Relaxed structures from a DFT study of SiI2OC(CH3)(CHC(CH3)(O)) adsorbed on Ni/Si-terminated NiSi(111)

They can include metastable forms and reference structures, such as a clean host or a free molecule. Learned potentials proposed many of the starting structures, and made any amorphous part.

A slab (C5H7I2Ni56O2Si65), relaxed in rev-vdW-DF2 with the first 68 atoms held:
137
Lattice="12.7812 0 0 -2.3901 12.0786 0 0 0 25" pbc="T T F"
Si 12.391 1.375 6
Si 5.402 4.395 6
Si 11.195 7.415 6
Si 4.207 10.434 6
Ni 7.761 0.351 6.214
Ni 0.773 3.371 6.214
Ni 6.566 6.391 6.214
Ni -0.422 9.41 6.214
Si 2.795 2.331 6.349
Si 8.588 5.351 6.349
Si 1.6 8.37 6.349
Si 7.393 11.39 6.349
Si 8.068 2.721 6.425
Si 1.08 5.741 6.425
Si 6.873 8.76 6.425
Si -0.115 11.78 6.425
Ni 10.09 1.681 6.56
Ni 3.102 4.701 6.56
Ni 8.895 7.721 6.56
Ni 1.907 10.74 6.56
Si 5.46 0.657 6.774
Si 11.253 3.677 6.774
Si 4.265 6.697 6.774
Si 10.058 9.716 6.774
Ni 4.741 2.824 7.511
Ni 10.534 5.844 7.511
Ni 3.546 8.863 7.511
Ni 9.339 11.883 7.511
Ni 1.213 1.257 7.78
Ni 7.007 4.277 7.78
Ni 0.018 7.296 7.78
Ni 5.811 10.316 7.78
Si 7.483 0.404 8.517
Si 0.494 3.424 8.517
Si 6.288 6.443 8.517
Si -0.701 9.463 8.517
Ni 8.646 2.4 8.731
Ni 1.658 5.42 8.731
Ni 7.451 8.439 8.731
Ni 0.463 11.459 8.731
Si 10.668 1.36 8.866
Si 3.16 1.75 8.942
Si 3.68 4.379 8.866
Si 8.953 4.77 8.942
Si 9.473 7.399 8.866
Si 1.965 7.789 8.942
Si 2.485 10.419 8.866
Si 7.758 10.809 8.942
Ni 5.182 0.71 9.077
Ni 10.975 3.73 9.077
Ni 3.987 6.749 9.077
Ni 9.78 9.769 9.077
Si 6.345 2.706 9.291
Si -0.643 5.725 9.291
Si 5.15 8.745 9.291
Si -1.838 11.765 9.291
Ni -0.167 1.853 10.028
Ni 5.627 4.873 10.028
Ni -1.362 7.892 10.028
Ni 4.432 10.912 10.028
Ni 9.087 0.286 10.296
Ni 2.099 3.305 10.296
Ni 7.892 6.325 10.296
Ni 0.903 9.345 10.296
Si 8.368 2.453 11.033
Si 1.38 5.472 11.033
Si 7.173 8.492 11.033
Si 0.185 11.512 11.033
Ni 3.719 1.425 11.232
Ni 2.524 7.485 11.245
Ni 8.33 10.482 11.223
Ni 9.516 4.47 11.273
Si 5.747 0.376 11.409
Si 11.521 3.368 11.419
Si 4.56 6.418 11.424
Si 9.827 6.844 11.399
Si 10.36 9.443 11.412
Si 11.012 0.765 11.507
Si 4.022 3.801 11.487
Ni -0.943 5.739 11.537
Si 2.846 9.853 11.466
Ni -2.138 11.793 11.534
Ni 6.047 2.747 11.572
Ni 4.867 8.787 11.581
Si 1.432 1.726 11.801
Si 7.217 4.741 11.769
Si 0.226 7.75 11.845
Si 6.047 10.786 11.796
Ni 7.693 0.891 12.538
Ni 0.695 3.91 12.52
Ni 6.49 6.948 12.597
Ni -0.553 9.956 12.729
Ni 2.952 5.383 12.848
Ni 8.762 8.383 12.817
Ni 9.929 2.328 12.871
Ni 1.76 11.436 12.852
Si 3.406 1.409 13.635
Ni 10.325 6.453 13.553
Si 2.239 7.455 13.606
Si 8.046 10.424 13.639
Ni 11.535 0.476 13.741
Ni 4.525 3.502 13.711
Si 9.176 4.374 13.671
Ni 3.348 9.546 13.686
Si -1.579 11.647 13.814
Si 6.448 2.345 13.94
Si -0.545 5.347 13.888
Ni 1.07 1.769 14.015
Si 11.865 2.873 14.036
Ni 6.832 4.627 13.952
Si 4.897 5.872 14.031
Si 5.285 8.424 13.97
Ni 5.663 10.692 13.983
Si 3.724 11.915 14.019
Ni -0.101 7.629 14.113
Si 10.623 8.797 14.072
Si 2.32 3.633 14.248
Si 8.132 6.584 14.192
Si 1.157 9.695 14.242
Si 9.299 0.506 14.251
O 0.878 9.717 15.921
C 10.681 8.932 16.037
C -0.87 8.043 16.198
C 0.465 8.421 16.234
Si 8.485 7.087 16.429
H 2.481 7.66 16.416
H -1.118 10.859 16.364
H -1.089 7.048 16.596
H 9.881 10.867 16.556
O 9.553 8.308 16.672
C -1.982 10.285 16.721
C 1.512 7.61 16.938
H 1.21 6.56 17.045
I 9.359 5.023 17.543
I 6.431 7.842 17.609
H -1.857 10.123 17.805
H 1.665 8.044 17.941

A slab (C5H7I2Ni56O2Si65), relaxed in rev-vdW-DF2 with the first 68 atoms held:
137
Lattice="12.7812 0 0 -2.3901 12.0786 0 0 0 25" pbc="T T F"
Si 12.391 1.375 6
Si 5.402 4.395 6
Si 11.195 7.415 6
Si 4.207 10.434 6
Ni 7.761 0.351 6.214
Ni 0.773 3.371 6.214
Ni 6.566 6.391 6.214
Ni -0.422 9.41 6.214
Si 2.795 2.331 6.349
Si 8.588 5.351 6.349
Si 1.6 8.37 6.349
Si 7.393 11.39 6.349
Si 8.068 2.721 6.425
Si 1.08 5.741 6.425
Si 6.873 8.76 6.425
Si -0.115 11.78 6.425
Ni 10.09 1.681 6.56
Ni 3.102 4.701 6.56
Ni 8.895 7.721 6.56
Ni 1.907 10.74 6.56
Si 5.46 0.657 6.774
Si 11.253 3.677 6.774
Si 4.265 6.697 6.774
Si 10.058 9.716 6.774
Ni 4.741 2.824 7.511
Ni 10.534 5.844 7.511
Ni 3.546 8.863 7.511
Ni 9.339 11.883 7.511
Ni 1.213 1.257 7.78
Ni 7.007 4.277 7.78
Ni 0.018 7.296 7.78
Ni 5.811 10.316 7.78
Si 7.483 0.404 8.517
Si 0.494 3.424 8.517
Si 6.288 6.443 8.517
Si -0.701 9.463 8.517
Ni 8.646 2.4 8.731
Ni 1.658 5.42 8.731
Ni 7.451 8.439 8.731
Ni 0.463 11.459 8.731
Si 10.668 1.36 8.866
Si 3.16 1.75 8.942
Si 3.68 4.379 8.866
Si 8.953 4.77 8.942
Si 9.473 7.399 8.866
Si 1.965 7.789 8.942
Si 2.485 10.419 8.866
Si 7.758 10.809 8.942
Ni 5.182 0.71 9.077
Ni 10.975 3.73 9.077
Ni 3.987 6.749 9.077
Ni 9.78 9.769 9.077
Si 6.345 2.706 9.291
Si -0.643 5.725 9.291
Si 5.15 8.745 9.291
Si -1.838 11.765 9.291
Ni -0.167 1.853 10.028
Ni 5.627 4.873 10.028
Ni -1.362 7.892 10.028
Ni 4.432 10.912 10.028
Ni 9.087 0.286 10.296
Ni 2.099 3.305 10.296
Ni 7.892 6.325 10.296
Ni 0.903 9.345 10.296
Si 8.368 2.453 11.033
Si 1.38 5.472 11.033
Si 7.173 8.492 11.033
Si 0.185 11.512 11.033
Ni 3.726 1.428 11.23
Ni 2.543 7.479 11.217
Ni 8.333 10.483 11.221
Ni 9.524 4.451 11.258
Si 5.748 0.374 11.411
Si 11.524 3.365 11.415
Si 4.552 6.413 11.412
Si 9.822 6.82 11.445
Si 10.329 9.427 11.403
Si 11.034 0.746 11.491
Si 4.025 3.802 11.491
Si 2.839 9.846 11.485
Ni 6.048 2.748 11.576
Ni -0.942 5.744 11.554
Ni 4.855 8.796 11.592
Ni -2.11 11.788 11.577
Si 1.44 1.733 11.763
Si 7.224 4.749 11.795
Si 0.263 7.738 11.78
Si 6.054 10.783 11.793
Ni 7.685 0.885 12.549
Ni 0.682 3.921 12.535
Ni 6.486 6.933 12.543
Ni -0.559 9.941 12.61
Ni 9.929 2.276 12.839
Ni 1.731 11.428 12.828
Ni 2.957 5.386 12.851
Ni 8.761 8.332 12.885
Si 3.379 1.4 13.624
Si 2.252 7.462 13.597
Si 8.046 10.4 13.613
Ni 11.594 0.404 13.727
Ni 4.496 3.499 13.733
Si 9.161 4.31 13.653
Ni 10.284 6.408 13.659
Ni 3.252 9.563 13.757
Ni 1.057 1.746 13.941
Si 6.419 2.34 13.941
Si -0.622 5.254 13.913
Si 11.84 2.79 14.02
Ni 6.821 4.622 13.989
Si 4.903 5.885 14.04
Ni -0.068 7.564 14.023
Si 5.205 8.4 13.961
Si 10.724 8.688 14.016
Ni 5.641 10.666 13.974
Si -1.428 11.596 14.012
Si 3.7 11.909 14.01
Si 9.335 0.464 14.227
Si 2.283 3.629 14.224
Si 8.081 6.519 14.236
Si 1.016 9.723 14.25
O 0.377 10.239 15.735
C -0.958 10.752 15.768
C 10.733 9.657 15.916
H 9.75 10.146 15.927
Si 0.372 7.386 16.187
H 2.073 0.471 16.78
I 0.507 4.888 16.897
C 10.766 8.605 16.867
C -1.037 11.732 16.933
H 0.346 0.09 17.007
H 8.625 8.582 17.127
O -0.922 7.957 17.199
H 9.451 6.998 17.347
I 2.424 8.177 17.404
C 9.525 8.086 17.509
H -0.79 11.218 17.877
H 9.587 8.242 18.599

A slab (C5H7I2Ni56O2Si65), relaxed in rev-vdW-DF2 with the first 68 atoms held:
137
Lattice="12.7812 0 0 -2.3901 12.0786 0 0 0 25" pbc="T T F"
Si 12.391 1.375 6
Si 5.402 4.395 6
Si 11.195 7.415 6
Si 4.207 10.434 6
Ni 7.761 0.351 6.214
Ni 0.773 3.371 6.214
Ni 6.566 6.391 6.214
Ni -0.422 9.41 6.214
Si 2.795 2.331 6.349
Si 8.588 5.351 6.349
Si 1.6 8.37 6.349
Si 7.393 11.39 6.349
Si 8.068 2.721 6.425
Si 1.08 5.741 6.425
Si 6.873 8.76 6.425
Si -0.115 11.78 6.425
Ni 10.09 1.681 6.56
Ni 3.102 4.701 6.56
Ni 8.895 7.721 6.56
Ni 1.907 10.74 6.56
Si 5.46 0.657 6.774
Si 11.253 3.677 6.774
Si 4.265 6.697 6.774
Si 10.058 9.716 6.774
Ni 4.741 2.824 7.511
Ni 10.534 5.844 7.511
Ni 3.546 8.863 7.511
Ni 9.339 11.883 7.511
Ni 1.213 1.257 7.78
Ni 7.007 4.277 7.78
Ni 0.018 7.296 7.78
Ni 5.811 10.316 7.78
Si 7.483 0.404 8.517
Si 0.494 3.424 8.517
Si 6.288 6.443 8.517
Si -0.701 9.463 8.517
Ni 8.646 2.4 8.731
Ni 1.658 5.42 8.731
Ni 7.451 8.439 8.731
Ni 0.463 11.459 8.731
Si 10.668 1.36 8.866
Si 3.16 1.75 8.942
Si 3.68 4.379 8.866
Si 8.953 4.77 8.942
Si 9.473 7.399 8.866
Si 1.965 7.789 8.942
Si 2.485 10.419 8.866
Si 7.758 10.809 8.942
Ni 5.182 0.71 9.077
Ni 10.975 3.73 9.077
Ni 3.987 6.749 9.077
Ni 9.78 9.769 9.077
Si 6.345 2.706 9.291
Si -0.643 5.725 9.291
Si 5.15 8.745 9.291
Si -1.838 11.765 9.291
Ni -0.167 1.853 10.028
Ni 5.627 4.873 10.028
Ni -1.362 7.892 10.028
Ni 4.432 10.912 10.028
Ni 9.087 0.286 10.296
Ni 2.099 3.305 10.296
Ni 7.892 6.325 10.296
Ni 0.903 9.345 10.296
Si 8.368 2.453 11.033
Si 1.38 5.472 11.033
Si 7.173 8.492 11.033
Si 0.185 11.512 11.033
Ni 3.733 1.421 11.229
Ni 2.531 7.477 11.249
Ni 8.326 10.506 11.242
Ni 9.512 4.459 11.261
Si 5.757 0.379 11.39
Si 11.528 3.389 11.415
Si 4.537 6.399 11.421
Si 10.348 9.442 11.409
Si 11.017 0.793 11.481
Ni 6.044 2.731 11.536
Si 4.028 3.788 11.494
Si 9.827 6.833 11.463
Si 2.829 9.852 11.451
Ni -0.939 5.763 11.574
Ni 4.856 8.782 11.579
Ni -2.132 11.815 11.588
Si 1.446 1.726 11.787
Si 7.225 4.732 11.764
Si 0.237 7.77 11.794
Si 6.044 10.777 11.783
Ni 0.698 3.903 12.532
Ni -0.498 9.956 12.545
Ni 6.482 6.923 12.558
Ni 7.639 0.902 12.704
Ni 8.754 8.414 12.829
Ni 9.921 2.347 12.858
Ni 2.932 5.328 12.858
Ni 1.763 11.388 12.884
Si 3.434 1.37 13.619
Si 2.178 7.363 13.647
Si 7.971 10.456 13.638
Ni 11.465 0.454 13.713
Ni 4.534 3.477 13.735
Si 9.168 4.407 13.652
Ni 10.309 6.501 13.681
Ni 3.282 9.462 13.651
Si 6.567 2.523 13.858
Ni 6.836 4.74 13.947
Si -0.547 5.352 13.936
Si 5.207 8.323 13.927
Ni 1.051 1.591 13.972
Si 11.897 2.825 13.994
Si 4.854 5.861 14.025
Ni -0.161 7.638 13.986
Si 10.693 8.88 14.029
Ni 5.638 10.59 14.011
Si -1.769 11.396 13.957
Si 3.683 11.819 13.997
Si 8.111 6.671 14.213
Si 1.087 9.549 14.237
Si 9.259 0.613 14.348
Si 2.287 3.51 14.256
O 6.234 0.027 15.969
Si 5.212 10.873 16.147
C 8.901 1.016 16.29
H 4.335 1.838 16.348
C 6.414 1.323 16.486
C 7.665 1.843 16.502
H 10.301 2.66 16.497
I 7.7 6.999 16.668
H 11.009 1.049 16.803
C 10.113 1.669 16.94
H 7.783 2.871 16.855
C 5.181 1.928 17.047
O 6.299 11.82 16.974
H 5.339 2.99 17.277
I 4.298 9.297 17.808
H 4.905 1.397 17.973
H 9.928 1.795 18.019

A slab (C5H7I2Ni56O2Si65), relaxed in rev-vdW-DF2 with the first 68 atoms held:
137
Lattice="12.7812 0 0 -2.3901 12.0786 0 0 0 25" pbc="T T F"
Si 12.391 1.375 6
Si 5.402 4.395 6
Si 11.195 7.415 6
Si 4.207 10.434 6
Ni 7.761 0.351 6.214
Ni 0.773 3.371 6.214
Ni 6.566 6.391 6.214
Ni -0.422 9.41 6.214
Si 2.795 2.331 6.349
Si 8.588 5.351 6.349
Si 1.6 8.37 6.349
Si 7.393 11.39 6.349
Si 8.068 2.721 6.425
Si 1.08 5.741 6.425
Si 6.873 8.76 6.425
Si -0.115 11.78 6.425
Ni 10.09 1.681 6.56
Ni 3.102 4.701 6.56
Ni 8.895 7.721 6.56
Ni 1.907 10.74 6.56
Si 5.46 0.657 6.774
Si 11.253 3.677 6.774
Si 4.265 6.697 6.774
Si 10.058 9.716 6.774
Ni 4.741 2.824 7.511
Ni 10.534 5.844 7.511
Ni 3.546 8.863 7.511
Ni 9.339 11.883 7.511
Ni 1.213 1.257 7.78
Ni 7.007 4.277 7.78
Ni 0.018 7.296 7.78
Ni 5.811 10.316 7.78
Si 7.483 0.404 8.517
Si 0.494 3.424 8.517
Si 6.288 6.443 8.517
Si -0.701 9.463 8.517
Ni 8.646 2.4 8.731
Ni 1.658 5.42 8.731
Ni 7.451 8.439 8.731
Ni 0.463 11.459 8.731
Si 10.668 1.36 8.866
Si 3.16 1.75 8.942
Si 3.68 4.379 8.866
Si 8.953 4.77 8.942
Si 9.473 7.399 8.866
Si 1.965 7.789 8.942
Si 2.485 10.419 8.866
Si 7.758 10.809 8.942
Ni 5.182 0.71 9.077
Ni 10.975 3.73 9.077
Ni 3.987 6.749 9.077
Ni 9.78 9.769 9.077
Si 6.345 2.706 9.291
Si -0.643 5.725 9.291
Si 5.15 8.745 9.291
Si -1.838 11.765 9.291
Ni -0.167 1.853 10.028
Ni 5.627 4.873 10.028
Ni -1.362 7.892 10.028
Ni 4.432 10.912 10.028
Ni 9.087 0.286 10.296
Ni 2.099 3.305 10.296
Ni 7.892 6.325 10.296
Ni 0.903 9.345 10.296
Si 8.368 2.453 11.033
Si 1.38 5.472 11.033
Si 7.173 8.492 11.033
Si 0.185 11.512 11.033
Ni 9.532 4.44 11.217
Ni 2.532 7.478 11.245
Ni 3.732 1.449 11.252
Ni 8.319 10.503 11.256
Si 5.748 0.371 11.413
Si 11.015 0.798 11.442
Si 11.562 3.389 11.424
Si 4.033 3.823 11.434
Si 4.554 6.42 11.415
Si 10.33 9.421 11.419
Si 9.819 6.814 11.498
Si 2.844 9.843 11.473
Ni 6.056 2.745 11.569
Ni -0.943 5.761 11.552
Ni 4.85 8.774 11.553
Ni -2.128 11.792 11.565
Si 1.439 1.714 11.775
Si 7.242 4.751 11.772
Si 0.245 7.748 11.761
Si 6.022 10.791 11.803
Ni 7.685 0.91 12.555
Ni 0.699 3.909 12.621
Ni -0.5 9.943 12.567
Ni 6.407 6.942 12.71
Ni 2.972 5.368 12.84
Ni 1.752 11.41 12.829
Ni 9.97 2.356 12.875
Ni 8.719 8.364 12.855
Ni 11.503 0.413 13.613
Si 3.396 1.383 13.647
Ni 4.498 3.428 13.615
Si 9.213 4.399 13.613
Si 2.226 7.422 13.627
Si 7.976 10.409 13.649
Ni 10.319 6.505 13.729
Ni 3.34 9.538 13.704
Si 6.426 2.348 13.946
Ni 6.855 4.603 13.934
Si -0.484 5.443 13.882
Ni -0.142 7.696 13.933
Si 5.363 8.576 13.875
Si -1.732 11.388 13.939
Ni 1.089 1.59 14.016
Si 10.669 8.882 14.003
Ni 5.645 10.799 14.011
Si 3.666 11.93 14.023
Si 11.865 2.901 14.104
Si 9.33 0.567 14.223
Si 4.826 5.694 14.166
Si 1.12 9.644 14.22
Si 2.311 3.673 14.333
Si 8.105 6.528 14.268
O 4.555 5.921 15.832
Si 0.401 2.137 16.027
H 2.186 6.316 16.192
C 2.189 4.131 16.281
H 0.556 5.585 16.276
H 6.729 4.517 16.644
C 1.596 5.497 16.623
C 4.614 4.828 16.686
I 0.636 10.012 16.657
O 1.327 3.154 16.948
C 3.569 3.991 16.859
C 5.923 4.687 17.384
H 3.705 3.146 17.539
I 11.883 0.829 17.65
H 1.602 5.606 17.72
H 6.172 5.621 17.912
H 5.915 3.855 18.098
